Relaxed structures: R-3m TlBiTe2(0001) on F-43m GaAs(111)B

6 cells of TlBiTe2(0001) on 8 of GaAs(111)B, with [1-100] along [10-1]; the film is strained by +1.8% and +1.8% in the plane and −2.6% along its normal. The learned potential PET-MAD placed the film on the substrate, for up to three pairs of terminations. DFT then relaxed up to 6 Å on each side of the interface, with the rest of the substrate held and the rest of the film rigid, and the same atoms of each slab alone.

The interface (56 As, 18 Bi, 56 Ga, 36 Te and 18 Tl atoms), relaxed in r2SCAN+rVV10:
184
Lattice="7.9899 0 0 0 13.8389 0 0 0 57.6" pbc="T T F"
Ga 3.992 2.481 6.524
Ga 2.153 5.671 6.52
Ga 5.836 5.673 6.524
Ga 7.987 9.4 6.524
Ga 1.841 12.592 6.524
Ga 6.148 12.59 6.52
As 7.987 0.291 6.608
As 1.741 3.31 6.605
As 6.244 3.308 6.606
As 3.992 7.21 6.608
As 2.249 10.227 6.606
As 5.736 10.229 6.605
As 0 6.915 6.668
As 3.995 13.834 6.668
Ga 0.002 0.004 9.089
Ga 1.993 3.455 9.086
Ga 5.999 3.454 9.089
Ga 3.997 6.924 9.089
Ga 2.004 10.374 9.089
Ga 5.988 10.374 9.086
Ga 3.998 -0.001 9.164
Ga 0.003 6.918 9.164
As 3.996 4.611 9.943
As 0.001 11.53 9.943
As 1.993 1.155 9.953
As 6.001 1.155 9.954
As 0.002 4.604 9.953
As 2.006 8.074 9.954
As 5.988 8.075 9.953
As 3.997 11.524 9.953
Ga 1.998 1.153 12.39
Ga 5.992 1.153 12.39
Ga 0 4.613 12.39
Ga 3.995 4.613 12.39
Ga 1.998 8.073 12.39
Ga 5.992 8.073 12.39
Ga 0 11.532 12.39
Ga 3.995 11.532 12.39
As 0 2.307 13.206
As 3.995 2.307 13.206
As 1.998 5.766 13.206
As 5.992 5.766 13.206
As 0 9.226 13.206
As 3.995 9.226 13.206
As 1.998 12.686 13.206
As 5.992 12.686 13.206
Ga 0 2.307 15.652
Ga 3.995 2.307 15.652
Ga 1.998 5.766 15.652
Ga 5.992 5.766 15.652
Ga 0 9.226 15.652
Ga 3.995 9.226 15.652
Ga 1.998 12.686 15.652
Ga 5.992 12.686 15.652
As 0 0 16.468
As 3.995 0 16.468
As 1.998 3.46 16.468
As 5.992 3.46 16.468
As 0 6.919 16.468
As 3.995 6.919 16.468
As 1.998 10.379 16.468
As 5.992 10.379 16.468
Ga 0 0 18.914
Ga 3.995 0 18.914
Ga 1.998 3.46 18.914
Ga 5.992 3.46 18.914
Ga 0 6.919 18.914
Ga 3.995 6.919 18.914
Ga 1.998 10.379 18.914
Ga 5.992 10.379 18.914
As 1.998 1.153 19.73
As 5.992 1.153 19.73
As 0 4.613 19.73
As 3.995 4.613 19.73
As 1.998 8.073 19.73
As 5.992 8.073 19.73
As 0 11.532 19.73
As 3.995 11.532 19.73
Ga 1.998 1.153 22.176
Ga 5.992 1.153 22.176
Ga 0 4.613 22.176
Ga 3.995 4.613 22.176
Ga 1.998 8.073 22.176
Ga 5.992 8.073 22.176
Ga 0 11.532 22.176
Ga 3.995 11.532 22.176
As 2 12.691 22.916
As 3.993 2.315 22.966
As 1.999 5.772 22.986
As 5.983 5.767 22.999
As 7.986 9.216 22.974
As 5.988 12.689 22.953
As 0.001 2.285 23.051
As 4.003 9.244 23.089
Ga 2.014 12.755 25.324
Ga 3.971 2.317 25.405
Ga 1.836 5.757 25.443
Ga 7.966 9.107 25.413
Ga 5.974 12.761 25.382
Ga 6.104 5.703 25.467
Ga -0.001 2.347 25.552
Ga 4.034 9.29 25.625
As 3.976 6.878 26.111
As 3.97 0.018 26.319
As 1.887 10.453 26.255
As 0.011 13.754 26.343
As 5.982 3.443 26.429
As 1.978 3.514 26.408
As 6.145 10.501 26.384
As 7.954 6.9 26.5
Ga 0.151 11.616 27.775
Ga 7.909 4.462 28.266
Tl 3.904 11.616 28.459
Tl 3.844 2.246 28.587
Tl 3.797 6.781 28.804
Te 1.157 6.831 30.32
Te 1.008 2.325 30.397
Te 5.09 9.072 30.381
Te 0.983 11.53 30.361
Te 5.171 4.652 30.465
Te 5.209 13.811 30.516
Bi 2.551 0.064 32.101
Bi 2.357 4.544 32.067
Bi 2.438 9.088 32.074
Bi 6.334 6.92 32.243
Bi 6.41 11.537 32.241
Bi 6.521 2.221 32.253
Te 3.712 11.506 33.847
Te 3.73 2.27 33.906
Te 7.77 4.591 33.919
Te 3.742 6.914 33.891
Te 7.791 9.194 33.907
Te 7.774 13.763 33.899
Tl 1.096 2.273 36.002
Tl 5.091 4.579 36.002
Tl 1.096 6.886 36.002
Tl 5.091 9.192 36.002
Tl 1.096 11.499 36.002
Tl 5.091 13.805 36.002
Te 6.423 2.273 38.078
Te 2.428 4.579 38.078
Te 6.423 6.886 38.078
Te 2.428 9.192 38.078
Te 6.423 11.499 38.078
Te 2.428 13.805 38.078
Bi 3.759 2.273 39.8
Bi 7.754 4.579 39.8
Bi 3.759 6.886 39.8
Bi 7.754 9.192 39.8
Bi 3.759 11.499 39.8
Bi 7.754 13.805 39.8
Te 1.096 2.273 41.523
Te 5.091 4.579 41.523
Te 1.096 6.886 41.523
Te 5.091 9.192 41.523
Te 1.096 11.499 41.523
Te 5.091 13.805 41.523
Tl 6.423 2.273 43.599
Tl 2.428 4.579 43.599
Tl 6.423 6.886 43.599
Tl 2.428 9.192 43.599
Tl 6.423 11.499 43.599
Tl 2.428 13.805 43.599
Te 3.759 2.273 45.675
Te 7.754 4.579 45.675
Te 3.759 6.886 45.675
Te 7.754 9.192 45.675
Te 3.759 11.499 45.675
Te 7.754 13.805 45.675
Bi 1.119 2.271 47.339
Bi 1.119 6.884 47.339
Bi 1.119 11.497 47.339
Bi 5.121 4.58 47.508
Bi 5.121 9.193 47.508
Bi 5.121 13.806 47.508
Te 6.417 2.274 49.168
Te 2.436 4.578 49.163
Te 6.417 6.887 49.168
Te 2.436 9.191 49.163
Te 6.417 11.5 49.168
Te 2.436 13.804 49.163
Tl 3.781 2.274 51.019
Tl 3.781 6.887 51.019
Tl 3.781 11.5 51.019

The strained slab of R-3m TlBiTe2(0001) alone (18 Bi, 36 Te and 18 Tl atoms), relaxed in r2SCAN+rVV10:
72
Lattice="7.9899 0 0 0 13.8389 0 0 0 35.84" pbc="T T F"
Tl 3.704 2.275 6.732
Tl 3.704 6.887 6.731
Tl 3.705 11.5 6.732
Te 1.072 2.275 8.556
Te 5.067 4.581 8.553
Te 1.072 6.888 8.556
Te 5.068 9.193 8.553
Te 1.072 11.501 8.555
Te 5.068 13.807 8.553
Bi 2.385 4.581 10.202
Bi 2.385 9.194 10.202
Bi 2.385 13.807 10.202
Bi 6.365 2.274 10.39
Bi 6.365 6.886 10.389
Bi 6.365 11.5 10.389
Te 3.737 2.274 12.033
Te 7.714 4.581 12.016
Te 3.737 6.887 12.033
Te 7.714 9.194 12.015
Te 3.736 11.5 12.032
Te 7.714 13.807 12.015
Tl 1.069 2.272 14.135
Tl 5.064 4.579 14.135
Tl 1.069 6.886 14.135
Tl 5.064 9.192 14.135
Tl 1.069 11.498 14.135
Tl 5.064 13.805 14.135
Te 6.395 2.272 16.211
Te 2.4 4.579 16.211
Te 6.395 6.886 16.211
Te 2.4 9.192 16.211
Te 6.395 11.498 16.211
Te 2.4 13.805 16.211
Bi 3.732 2.272 17.934
Bi 7.727 4.579 17.934
Bi 3.732 6.886 17.934
Bi 7.727 9.192 17.934
Bi 3.732 11.498 17.934
Bi 7.727 13.805 17.934
Te 1.069 2.272 19.656
Te 5.064 4.579 19.656
Te 1.069 6.886 19.656
Te 5.064 9.192 19.656
Te 1.069 11.498 19.656
Te 5.064 13.805 19.656
Tl 6.395 2.272 21.733
Tl 2.4 4.579 21.733
Tl 6.395 6.886 21.733
Tl 2.4 9.192 21.733
Tl 6.395 11.498 21.733
Tl 2.4 13.805 21.733
Te 3.732 2.272 23.809
Te 7.727 4.579 23.809
Te 3.732 6.886 23.809
Te 7.727 9.192 23.809
Te 3.732 11.498 23.809
Te 7.727 13.805 23.809
Bi 1.091 2.27 25.473
Bi 1.091 6.883 25.473
Bi 1.091 11.496 25.473
Bi 5.094 4.579 25.642
Bi 5.094 9.192 25.642
Bi 5.094 13.805 25.642
Te 6.39 2.274 27.301
Te 2.409 4.578 27.297
Te 6.39 6.887 27.301
Te 2.409 9.191 27.297
Te 6.39 11.5 27.301
Te 2.409 13.804 27.297
Tl 3.754 2.273 29.152
Tl 3.754 6.886 29.152
Tl 3.754 11.499 29.152

The interface (56 As, 18 Bi, 56 Ga, 36 Te and 18 Tl atoms), relaxed in r2SCAN+rVV10:
184
Lattice="7.9899 0 0 0 13.8389 0 0 0 60.48" pbc="T T F"
As 5.987 5.761 6.653
As 1.992 12.681 6.653
Ga 5.987 3.704 8.211
Ga 4.208 6.794 8.22
Ga 7.767 6.79 8.222
Ga 1.992 10.624 8.211
Ga 0.213 13.713 8.22
Ga 3.772 13.71 8.222
As 5.984 1.148 8.74
As 1.989 8.068 8.74
Ga 1.994 3.463 9.095
Ga 5.989 10.382 9.095
As 1.994 1.129 9.36
As 4.017 4.624 9.363
As 7.96 4.619 9.36
As 5.988 8.049 9.36
As 0.022 11.543 9.363
As 3.965 11.538 9.36
Ga 5.992 1.155 11.457
Ga 1.997 8.075 11.457
Ga 1.997 1.166 11.781
Ga 0.011 4.606 11.781
Ga 3.985 4.607 11.784
Ga 5.992 8.085 11.781
Ga 4.006 11.526 11.781
Ga 7.98 11.526 11.784
As 0 2.307 12.516
As 3.995 2.307 12.516
As 1.998 5.766 12.516
As 5.992 5.766 12.516
As 0 9.226 12.516
As 3.995 9.226 12.516
As 1.998 12.686 12.516
As 5.992 12.686 12.516
Ga 0 2.307 14.962
Ga 3.995 2.307 14.962
Ga 1.998 5.766 14.962
Ga 5.992 5.766 14.962
Ga 0 9.226 14.962
Ga 3.995 9.226 14.962
Ga 1.998 12.686 14.962
Ga 5.992 12.686 14.962
As 0 0 15.777
As 3.995 0 15.777
As 1.998 3.46 15.777
As 5.992 3.46 15.777
As 0 6.919 15.777
As 3.995 6.919 15.777
As 1.998 10.379 15.777
As 5.992 10.379 15.777
Ga 0 0 18.224
Ga 3.995 0 18.224
Ga 1.998 3.46 18.224
Ga 5.992 3.46 18.224
Ga 0 6.919 18.224
Ga 3.995 6.919 18.224
Ga 1.998 10.379 18.224
Ga 5.992 10.379 18.224
As 1.998 1.153 19.039
As 5.992 1.153 19.039
As 0 4.613 19.039
As 3.995 4.613 19.039
As 1.998 8.073 19.039
As 5.992 8.073 19.039
As 0 11.532 19.039
As 3.995 11.532 19.039
Ga 1.998 1.153 21.486
Ga 5.992 1.153 21.486
Ga 0 4.613 21.486
Ga 3.995 4.613 21.486
Ga 1.998 8.073 21.486
Ga 5.992 8.073 21.486
Ga 0 11.532 21.486
Ga 3.995 11.532 21.486
As 0 2.307 22.301
As 3.995 2.307 22.301
As 1.998 5.766 22.301
As 5.992 5.766 22.301
As 0 9.226 22.301
As 3.995 9.226 22.301
As 1.998 12.686 22.301
As 5.992 12.686 22.301
Ga 3.994 2.312 24.771
Ga 7.987 2.307 24.754
Ga 2.02 5.772 24.754
Ga 5.975 5.779 24.755
Ga 0 9.227 24.764
Ga 3.991 9.196 24.751
Ga 1.995 12.703 24.751
Ga 5.999 12.696 24.751
As 0 0.006 25.511
As 1.975 3.476 25.598
As 6.01 3.484 25.596
As 0.006 6.893 25.575
As 3.995 6.917 25.572
As 2.024 10.397 25.567
As 5.961 10.388 25.567
As 4.001 13.821 25.6
Ga 0.001 0.048 27.925
Ga 1.571 10.118 27.947
Ga 6.409 10.1 27.948
Ga 4.006 0.535 27.996
Ga 2.444 3.228 28
Ga 5.543 3.247 27.999
Ga 3.996 6.876 28.017
Ga 0.013 7.394 27.968
As 7.972 11.618 28.971
As 1.923 1.118 29.059
As 6.085 1.147 29.061
As 2.07 8.048 29.065
As 5.94 8.018 29.065
As 3.984 4.685 29.156
Tl 0.006 4.592 31.211
Tl 0.002 9.275 31.39
Tl 7.989 13.777 31.522
Te 1.356 2.337 33.191
Te 5.397 4.606 33.154
Te 1.358 6.867 33.183
Te 5.317 9.224 33.234
Te 5.311 13.817 33.238
Te 1.415 11.518 33.292
Bi 6.668 2.314 34.838
Bi 6.682 6.898 34.828
Bi 6.673 11.509 34.884
Bi 2.668 0.002 35.044
Bi 2.649 4.613 35.009
Bi 2.687 9.189 35.031
Te 0.016 0.003 36.713
Te 4.017 2.319 36.692
Te 0.048 4.602 36.682
Te 4.019 6.884 36.69
Te 0.019 9.201 36.713
Te 3.996 11.52 36.685
Tl 1.359 2.295 38.752
Tl 5.354 4.602 38.752
Tl 1.359 6.908 38.752
Tl 5.354 9.215 38.752
Tl 1.359 11.521 38.752
Tl 5.354 13.828 38.752
Te 6.686 2.295 40.828
Te 2.691 4.602 40.828
Te 6.686 6.908 40.828
Te 2.691 9.215 40.828
Te 6.686 11.521 40.828
Te 2.691 13.828 40.828
Bi 4.022 2.295 42.55
Bi 0.027 4.602 42.55
Bi 4.022 6.908 42.55
Bi 0.027 9.215 42.55
Bi 4.022 11.521 42.55
Bi 0.027 13.828 42.55
Te 1.359 2.295 44.273
Te 5.354 4.602 44.273
Te 1.359 6.908 44.273
Te 5.354 9.215 44.273
Te 1.359 11.521 44.273
Te 5.354 13.828 44.273
Tl 6.686 2.295 46.349
Tl 2.691 4.602 46.349
Tl 6.686 6.908 46.349
Tl 2.691 9.215 46.349
Tl 6.686 11.521 46.349
Tl 2.691 13.828 46.349
Te 4.022 2.295 48.425
Te 0.027 4.602 48.425
Te 4.022 6.908 48.425
Te 0.027 9.215 48.425
Te 4.022 11.521 48.425
Te 0.027 13.828 48.425
Bi 5.376 4.599 50.089
Bi 5.376 9.212 50.089
Bi 5.376 13.825 50.089
Bi 1.389 2.296 50.258
Bi 1.389 6.909 50.258
Bi 1.389 11.521 50.258
Te 6.694 2.294 51.913
Te 2.685 4.603 51.918
Te 6.694 6.907 51.913
Te 2.685 9.216 51.918
Te 6.694 11.52 51.913
Te 2.685 13.829 51.918
Tl 0.049 4.603 53.769
Tl 0.049 9.215 53.769
Tl 0.049 13.828 53.769
